Relaxed point defects in In2N6C3 (P312)

Each is one defect in a periodic cell, named by the atoms that it adds and removes. Nearby atoms may have rearranged, and its site needn't be the most stable one. Unless it was free, the lattice is the bulk crystal's, which may come from another functional.

One interstitial Ag atom (AgC54In36N108), relaxed in r2SCAN with the lattice free:
199
Lattice="9.1129 5.2614 0 -9.1129 5.2614 0 24.3012 0 29.0869" pbc="T T T"
N -1.11 1.94 1.191
N -4.201 3.246 1.232
N 1.865 3.228 1.21
N -6.875 5.267 1.191
N -0.697 5.266 1.232
N 5.399 5.267 1.21
N -4.198 7.291 1.232
N 1.866 7.308 1.21
N -1.111 8.596 1.191
C -1.141 2.007 2.423
C 1.857 3.23 2.436
C -6.802 5.26 2.423
C 5.401 5.259 2.436
C 1.872 7.314 2.436
C -1.153 8.536 2.423
C 4.917 2.041 2.457
C -0.688 5.258 2.457
C 4.901 8.504 2.457
N 7.919 3.214 3.639
N 11.497 5.255 3.639
N 7.94 7.334 3.639
N 4.92 2.047 3.679
N 1.85 3.23 3.659
N -0.684 5.252 3.679
N 5.405 5.253 3.659
N 1.875 7.32 3.659
N 4.894 8.503 3.679
In 3.045 1.767 4.86
In 0.01 3.517 4.938
In 6.076 3.516 4.938
In 0.011 7.017 4.86
In 6.075 7.019 4.86
In 3.044 8.77 4.938
N 7.304 2.104 6.13
N 4.242 3.177 6.138
N 10.316 3.177 6.129
N 0.633 5.275 6.138
N 6.71 5.276 6.129
N 12.766 5.278 6.13
N 10.331 7.349 6.129
N 4.255 7.351 6.138
N 7.287 8.421 6.13
C 7.271 1.779 7.307
C 3.981 3.359 7.317
C 10.055 3.36 7.308
C 0.922 5.41 7.317
C 6.998 5.411 7.308
C 13.064 5.411 7.307
C 4.227 7.033 7.317
C 10.303 7.032 7.308
C 7.022 8.612 7.307
N 7.299 1.454 8.484
N 3.688 3.491 8.495
N 9.763 3.491 8.486
N 1.182 5.598 8.495
N 7.258 5.599 8.486
N 13.331 5.599 8.484
N 4.26 6.714 8.495
N 10.336 6.714 8.486
N 6.726 8.75 8.484
In 3.043 5.268 9.643
In 9.119 5.268 9.637
In 15.194 5.268 9.631
In 9.118 1.76 9.8
In 6.082 7.022 9.8
In 12.156 7.021 9.8
N 10.982 1.437 10.948
N 8.467 3.538 10.945
N 14.544 3.539 10.943
N 4.87 5.569 10.948
N 10.943 5.568 10.945
N 17.016 5.569 10.943
N 7.946 6.697 10.945
N 14.022 6.695 10.943
N 11.504 8.797 10.948
C 11.24 1.628 12.126
C 8.173 3.666 12.124
C 14.248 3.667 12.121
C 10.979 5.249 12.124
C 17.053 5.248 12.121
C 4.906 5.25 12.126
C 8.204 6.888 12.124
C 14.281 6.888 12.121
C 11.21 8.925 12.126
N 11.526 1.766 13.305
N 7.911 3.844 13.303
N 13.984 3.845 13.3
N 4.883 4.934 13.305
N 10.956 4.933 13.303
N 17.031 4.931 13.3
N 8.49 7.026 13.303
N 14.567 7.027 13.3
N 10.948 9.103 13.305
In 12.156 0.006 14.539
In 6.082 3.513 14.539
In 12.156 3.515 14.539
In 18.231 3.513 14.539
In 9.119 5.268 14.541
In 15.194 5.268 14.538
N 12.787 1.766 15.774
N 10.329 3.845 15.779
N 16.402 3.844 15.776
N 7.282 4.931 15.779
N 13.357 4.933 15.776
N 19.43 4.934 15.774
N 9.746 7.027 15.779
N 15.823 7.026 15.776
N 13.365 9.103 15.774
C 13.072 1.628 16.953
C 10.065 3.667 16.958
C 16.14 3.666 16.955
C 7.259 5.248 16.958
C 13.334 5.249 16.955
C 19.407 5.25 16.953
C 10.032 6.888 16.958
C 16.108 6.888 16.955
C 13.103 8.925 16.953
N 13.33 1.437 18.131
N 9.769 3.539 18.136
N 15.846 3.538 18.133
N 7.296 5.569 18.136
N 13.37 5.568 18.133
N 19.443 5.569 18.131
N 10.291 6.695 18.136
N 16.366 6.697 18.133
N 12.809 8.797 18.131
In 15.195 1.76 19.279
In 12.156 7.021 19.279
In 18.231 7.022 19.279
In 9.119 5.268 19.448
In 15.194 5.268 19.442
In 21.269 5.268 19.436
N 17.014 1.454 20.595
N 14.55 3.491 20.592
N 20.625 3.491 20.584
N 10.981 5.599 20.595
N 17.055 5.599 20.592
N 23.131 5.598 20.584
N 13.977 6.714 20.592
N 20.053 6.714 20.584
N 17.587 8.75 20.595
C 17.042 1.779 21.772
C 14.258 3.36 21.77
C 20.332 3.359 21.762
C 11.249 5.411 21.772
C 17.314 5.411 21.77
C 23.39 5.41 21.762
C 14.01 7.032 21.77
C 20.085 7.033 21.762
C 17.291 8.612 21.772
N 17.009 2.104 22.948
N 13.997 3.177 22.95
N 20.071 3.177 22.94
N 11.547 5.278 22.948
N 17.603 5.276 22.95
N 23.68 5.275 22.94
N 13.982 7.349 22.95
N 20.058 7.351 22.94
N 17.026 8.421 22.948
In 18.236 3.516 24.141
In 24.303 3.517 24.141
In 21.269 8.77 24.141
In 21.268 1.767 24.219
In 18.238 7.019 24.219
In 24.302 7.017 24.219
N 19.392 2.047 25.399
N 16.394 3.214 25.44
N 22.463 3.23 25.42
N 12.816 5.255 25.44
N 18.908 5.253 25.42
N 24.997 5.252 25.399
N 16.372 7.334 25.44
N 22.437 7.32 25.42
N 19.419 8.504 25.399
C 19.395 2.041 26.621
C 22.456 3.23 26.643
C 18.911 5.259 26.643
C 25.001 5.258 26.621
C 22.441 7.314 26.643
C 19.412 8.504 26.621
C 25.453 2.007 26.655
C 31.114 5.26 26.655
C 25.466 8.536 26.655
N 28.514 3.246 27.847
N 25.009 5.266 27.847
N 28.511 7.291 27.847
N 25.422 1.94 27.887
N 22.448 3.228 27.869
N 18.913 5.267 27.869
N 31.188 5.267 27.887
N 22.447 7.308 27.869
N 25.424 8.596 27.887
Ag 24.307 0.006 29.083
In 21.246 1.774 29.083
In 27.368 1.774 29.083
In 18.254 3.501 29.083
In 24.307 3.54 29.083
In 30.36 3.501 29.083
In 24.307 6.994 29.083
